Relaxed point defects in SnHf3O8 (P2/c)

Each is one defect in a periodic cell, named by the atoms that it adds and removes. Nearby atoms may have rearranged, and its site needn't be the most stable one. Unless it was free, the lattice is the bulk crystal's, which may come from another functional.

One O vacancy (Hf24O63Sn8, charge +2), loosely relaxed in r2SCAN:
95
Lattice="-9.7346 -5.7378 0.032 9.7346 -5.7378 -0.0319 -0.0704 -5.7378 10.4578" pbc="T T T"
O 3.504 -9.23 0.389
O -5.969 -6.383 0.399
O -1.096 -6.382 0.434
O 8.643 -6.374 0.434
O 3.778 -6.337 0.384
O -1.359 -3.503 0.431
O 3.508 -3.486 0.385
O -1.323 -9.248 0.457
Hf 2.392 -7.557 1.179
Sn 0.014 -10.509 1.335
Hf -7.319 -7.606 1.303
Hf -2.435 -7.608 1.346
Hf 7.255 -7.628 1.265
Hf -4.88 -4.771 1.293
Sn -0.022 -4.768 1.303
Hf 4.878 -4.71 1.276
O -3.506 -9.24 2.238
O 1.341 -9.201 2.167
O -3.798 -6.377 2.236
O 1.113 -6.346 2.201
O 5.986 -6.33 2.186
O -3.567 -3.508 2.214
O 1.284 -3.469 2.186
O -8.609 -6.337 2.322
O 3.569 -7.922 2.938
O 3.756 -10.847 2.998
O 8.326 -8.059 2.974
O -6.233 -7.992 3.022
O -1.133 -5.137 3.018
O 3.781 -5.085 3.003
O -1.336 -7.993 3.061
O -0.98 -10.825 3.153
Hf 2.603 -9.386 3.749
Sn -0.11 -12.605 3.85
Hf -4.911 -6.753 3.949
Sn -0.016 -6.703 3.913
Hf 4.922 -6.657 3.918
Hf -2.491 -3.927 3.936
Hf 2.416 -3.874 3.877
Hf -2.427 -9.573 3.956
O 1.289 -8.055 4.762
O -3.539 -7.983 4.847
O 6.207 -7.977 4.789
O -8.422 -7.913 4.814
O 1.091 -5.129 4.818
O -3.767 -10.839 4.855
O -3.835 -5.123 4.853
O 3.671 -12.077 5.612
O -1.026 -12.047 5.618
O -6.257 -9.215 5.645
O 3.461 -9.237 5.595
O 8.386 -9.213 5.598
O -1.144 -6.355 5.627
O 3.736 -6.367 5.598
O -1.336 -9.215 5.689
Hf 2.382 -13.362 6.541
Hf 4.805 -10.465 6.53
Hf 2.374 -7.59 6.497
Sn -0.049 -4.78 6.53
Hf -2.46 -13.368 6.558
Hf -4.917 -10.469 6.562
Hf -2.477 -7.574 6.579
Sn -0.183 -10.469 6.721
O -3.82 -12.117 7.426
O 1.031 -12.05 7.406
O 1.267 -9.252 7.367
O -8.461 -9.236 7.434
O -3.571 -9.222 7.437
O 6.178 -9.215 7.403
O -3.843 -6.354 7.44
O 1.052 -6.365 7.438
O 3.458 -13.735 8.248
O 8.564 -10.879 8.22
O 3.704 -10.848 8.235
O 3.452 -8.007 8.202
O -1.371 -13.742 8.27
O -6.013 -10.871 8.256
O -1.25 -10.917 8.336
O -1.38 -8.012 8.284
Hf -4.922 -12.512 9.145
Hf 4.789 -12.457 9.12
Hf 2.356 -9.607 9.129
Sn -0.081 -12.472 9.172
Hf -7.367 -9.653 9.15
Hf -2.549 -9.591 9.198
Hf 7.261 -9.609 9.156
Sn -0.074 -6.71 9.164
O 1.258 -13.743 9.981
O -3.856 -10.878 10.05
O 1.031 -10.879 10.039
O 5.9 -10.852 10.022
O 1.25 -8.001 10.015
O -3.584 -13.739 10.073
O -8.688 -10.882 10.107
O -3.625 -7.993 10.053

One O vacancy (Hf24O63Sn8, charge -2), loosely relaxed in r2SCAN:
95
Lattice="-9.7346 -5.7378 0.032 9.7346 -5.7378 -0.0319 -0.0704 -5.7378 10.4578" pbc="T T T"
O 8.577 -6.344 0.323
O -1.34 -9.193 0.42
O 3.497 -9.239 0.434
O -5.939 -6.365 0.412
O 3.774 -6.395 0.403
O -1.107 -6.341 0.402
O -1.309 -3.487 0.438
O 3.557 -3.5 0.391
Sn -0.032 -10.496 1.262
Hf -7.301 -7.619 1.3
Hf -2.44 -7.596 1.324
Hf 2.391 -7.611 1.271
Hf 7.324 -7.61 1.311
Sn 0.002 -4.772 1.319
Hf 4.863 -4.756 1.296
Hf -4.867 -4.744 1.313
O -8.59 -6.302 1.896
O -3.579 -9.195 2.198
O 1.274 -9.213 2.197
O -3.807 -6.36 2.218
O 1.082 -6.368 2.217
O 5.937 -6.389 2.188
O -3.551 -3.497 2.217
O 1.325 -3.499 2.192
O -1.204 -10.743 2.915
O 3.73 -10.815 3.004
O 8.357 -7.982 3.019
O -1.383 -7.94 3.046
O -1.122 -5.104 3.033
O 3.756 -5.139 3.001
O -6.273 -7.966 3.078
O 3.45 -8.027 3.058
Sn 0.105 -12.399 3.935
Hf -2.475 -9.601 3.933
Hf 2.366 -9.592 3.896
Hf -4.926 -6.709 3.942
Sn -0.043 -6.708 3.932
Hf 4.837 -6.742 3.918
Hf 2.4 -3.877 3.934
Hf -2.447 -3.833 3.946
O -3.829 -10.859 4.813
O -3.615 -7.953 4.82
O 1.278 -7.992 4.803
O 6.151 -8.006 4.814
O 1.092 -5.18 4.829
O -3.831 -5.091 4.833
O -8.403 -8.22 4.982
O 3.662 -12.083 5.598
O 3.431 -9.263 5.63
O -1.474 -9.157 5.622
O 8.363 -9.244 5.643
O 3.76 -6.398 5.641
O -1.158 -6.342 5.638
O -1.28 -12.073 5.673
O -6.169 -9.268 5.665
Sn 0.137 -10.47 6.325
Hf 2.412 -13.41 6.54
Hf 4.813 -10.481 6.534
Hf -2.474 -7.625 6.531
Sn -0.034 -4.766 6.531
Hf -2.436 -13.332 6.557
Hf -4.873 -10.508 6.565
Hf 2.369 -7.623 6.553
O 6.143 -9.26 7.436
O -3.871 -6.387 7.425
O 1.05 -6.347 7.426
O 1.125 -12.191 7.481
O -3.796 -12.103 7.473
O -8.43 -9.282 7.473
O -3.561 -9.239 7.461
O 1.319 -9.09 7.54
O 3.716 -10.865 8.245
O 8.548 -10.862 8.192
O -1.068 -10.804 8.226
O 3.538 -7.99 8.235
O 3.509 -13.77 8.274
O -1.382 -13.723 8.293
O -6.007 -10.863 8.276
O -1.401 -7.962 8.276
Hf 4.829 -12.493 9.142
Sn -0.05 -12.407 9.118
Hf -2.421 -9.625 9.144
Hf 2.375 -9.606 9.133
Hf 7.252 -9.608 9.132
Sn -0.06 -6.71 9.141
Hf -4.904 -12.476 9.167
Hf -7.356 -9.621 9.17
O 1.26 -13.718 10.032
O 5.897 -10.853 10.031
O -8.764 -10.795 9.984
O 1.277 -7.98 10.011
O -3.579 -13.721 10.057
O 1.078 -10.868 10.09
O -3.813 -10.833 10.066
O -3.581 -8 10.066

One O vacancy (Hf24O63Sn8, charge -1, atomic moments summing to 0.8 μB), loosely relaxed in r2SCAN:
95
Lattice="-9.7346 -5.7378 0.032 9.7346 -5.7378 -0.0319 -0.0704 -5.7378 10.4578" pbc="T T T"
O -1.335 -9.213 0.437
O 3.5 -9.231 0.416
O -5.954 -6.36 0.422
O 3.776 -6.381 0.396
O 8.603 -6.353 0.357
O -1.11 -6.343 0.391
O -1.316 -3.492 0.434
O 3.543 -3.488 0.396
Hf 2.387 -7.593 1.24
Sn -0.021 -10.507 1.291
Hf -7.311 -7.611 1.309
Hf -2.433 -7.598 1.33
Hf 7.311 -7.618 1.299
Sn -0.004 -4.774 1.311
Hf -4.861 -4.736 1.304
Hf 4.866 -4.742 1.29
O -8.621 -6.326 2.094
O -3.558 -9.204 2.206
O 1.289 -9.21 2.183
O -3.798 -6.357 2.215
O 1.085 -6.363 2.214
O 5.949 -6.377 2.187
O -3.541 -3.493 2.22
O 1.319 -3.496 2.179
O -1.158 -10.781 2.98
O 3.741 -10.818 2.999
O 3.474 -8.001 3.027
O 8.377 -7.977 3.025
O -1.127 -5.109 3.027
O 3.759 -5.122 2.999
O -6.252 -7.975 3.055
O -1.37 -7.953 3.052
Sn 0.011 -12.417 3.95
Hf -2.467 -9.592 3.947
Hf 2.429 -9.531 3.858
Hf -4.913 -6.717 3.934
Sn -0.039 -6.702 3.929
Hf 4.855 -6.719 3.916
Hf 2.399 -3.874 3.908
Hf -2.453 -3.85 3.952
O -3.827 -10.85 4.822
O -3.598 -7.96 4.824
O 1.284 -7.993 4.795
O 6.153 -8.005 4.809
O -3.825 -5.097 4.833
O 1.08 -5.148 4.823
O -8.405 -8.101 4.891
O -1.271 -12.104 5.649
O 3.682 -12.092 5.6
O 3.437 -9.264 5.627
O -1.447 -9.183 5.64
O 8.363 -9.243 5.642
O -1.153 -6.35 5.641
O 3.752 -6.396 5.634
O -6.21 -9.267 5.659
Sn 0.122 -10.498 6.327
Hf 2.406 -13.398 6.525
Hf 4.812 -10.49 6.533
Hf -2.472 -7.628 6.543
Hf 2.371 -7.622 6.548
Sn -0.044 -4.777 6.536
Hf -2.464 -13.351 6.57
Hf -4.895 -10.499 6.568
O -8.441 -9.268 7.45
O 6.147 -9.26 7.436
O -3.86 -6.387 7.429
O 1.051 -6.352 7.434
O 1.113 -12.168 7.456
O -3.813 -12.107 7.47
O -3.566 -9.241 7.458
O 1.309 -9.138 7.499
O 3.715 -10.862 8.246
O 8.563 -10.859 8.215
O -1.076 -10.812 8.197
O 3.513 -7.989 8.238
O 3.497 -13.764 8.258
O -1.388 -13.724 8.293
O -6.017 -10.864 8.277
O -1.402 -7.965 8.286
Hf 4.824 -12.493 9.137
Sn -0.057 -12.407 9.11
Hf -2.424 -9.632 9.139
Hf 2.37 -9.607 9.131
Hf 7.252 -9.607 9.146
Sn -0.064 -6.709 9.149
Hf -4.914 -12.48 9.175
Hf -7.366 -9.621 9.161
O 1.254 -13.719 10.012
O 5.899 -10.856 10.031
O -8.727 -10.833 10.043
O 1.268 -7.978 10.022
O -3.583 -13.725 10.066
O 1.072 -10.873 10.08
O -3.819 -10.84 10.059
O -3.582 -8.002 10.064
